Relaxed surfaces of Cu2Sb (P4/nmm)

Miller indices refer to the conventional cell with roughly a = 4.0 Å, c = 6.1 Å. A slab's termination, or an adsorbate's site, needn't be the most stable one. Unless it was free, the lattice is the bulk crystal's, which may come from another functional.

A (001) slab (8 Cu and 4 Sb atoms), relaxed in r2SCAN:
12
Lattice="3.9984 0 0 0 3.9984 0 0 0 23.9505" pbc="T T F"
Sb 0 1.999 7.017
Cu 1.999 0 7.446
Cu 0 0 8.932
Cu 1.999 1.999 8.932
Cu 0 1.999 10.524
Sb 1.999 0 10.75
Sb 0 1.999 13.201
Cu 1.999 0 13.426
Cu 0 0 15.018
Cu 1.999 1.999 15.018
Cu 0 1.999 16.504
Sb 1.999 0 16.933

A (001) slab with H added as an adsorbate (16 Cu, 1 H and 8 Sb atoms), relaxed in r2SCAN with the first 16 atoms held:
25
Lattice="3.9984 3.9984 0 -3.9984 3.9984 0 0 0 23.9505" pbc="T T F"
Sb 0 1.999 5.767
Sb 0 5.998 5.767
Cu -1.999 3.998 6.196
Cu 1.999 3.998 6.196
Cu 0 0 7.682
Cu -1.999 1.999 7.682
Cu 1.999 1.999 7.682
Cu 0 3.998 7.682
Cu 0 1.999 9.274
Cu 0 5.998 9.274
Sb -1.999 3.998 9.5
Sb 1.999 3.998 9.5
Sb 0 1.999 11.951
Sb 0 5.998 11.951
Cu -1.999 3.998 12.176
Cu 1.999 3.998 12.176
Cu -0.001 4.011 13.763
Cu -1.987 5.997 13.763
Cu 1.981 6.009 13.761
Cu 0.012 7.978 13.761
Cu -0.028 1.971 15.254
Cu -0.043 5.955 15.37
Sb 1.971 3.971 15.654
Sb -2.102 3.896 15.752
H 0.546 6.544 16.709

A (001) slab with H added as an adsorbate (16 Cu, 1 H and 8 Sb atoms), relaxed in r2SCAN with the first 16 atoms held:
25
Lattice="3.9984 3.9984 0 -3.9984 3.9984 0 0 0 23.9505" pbc="T T F"
Sb 0 1.999 5.767
Sb 0 5.998 5.767
Cu -1.999 3.998 6.196
Cu 1.999 3.998 6.196
Cu 0 0 7.682
Cu -1.999 1.999 7.682
Cu 1.999 1.999 7.682
Cu 0 3.998 7.682
Cu 0 1.999 9.274
Cu 0 5.998 9.274
Sb -1.999 3.998 9.5
Sb 1.999 3.998 9.5
Sb 0 1.999 11.951
Sb 0 5.998 11.951
Cu -1.999 3.998 12.176
Cu 1.999 3.998 12.176
Cu 1.999 2.076 13.776
Cu 0.078 3.999 13.777
Cu 3.92 3.999 13.777
Cu 1.999 5.919 13.775
Cu -0.001 2 15.252
Cu 0.001 5.998 15.252
Sb -1.999 3.998 15.505
Sb 1.999 3.998 15.785
H -1.999 3.995 17.229

A (001) slab with CO added as an adsorbate (1 C, 16 Cu, 1 O and 8 Sb atoms), relaxed in r2SCAN with the first 16 atoms held:
26
Lattice="3.9984 3.9984 0 -3.9984 3.9984 0 0 0 23.9505" pbc="T T F"
Sb 0 1.999 5.767
Sb 0 5.998 5.767
Cu -1.999 3.998 6.196
Cu 1.999 3.998 6.196
Cu 0 0 7.682
Cu -1.999 1.999 7.682
Cu 1.999 1.999 7.682
Cu 0 3.998 7.682
Cu 0 1.999 9.274
Cu 0 5.998 9.274
Sb -1.999 3.998 9.5
Sb 1.999 3.998 9.5
Sb 0 1.999 11.951
Sb 0 5.998 11.951
Cu -1.999 3.998 12.176
Cu 1.999 3.998 12.176
Cu 0 0.049 13.785
Cu -1.951 1.999 13.785
Cu 1.951 1.999 13.784
Cu 0 3.95 13.785
Cu 0 5.998 15.229
Cu 0.001 2 15.51
Sb -1.999 3.998 15.634
Sb 1.999 3.998 15.634
C -0.003 1.996 17.38
O -0.005 1.994 18.516
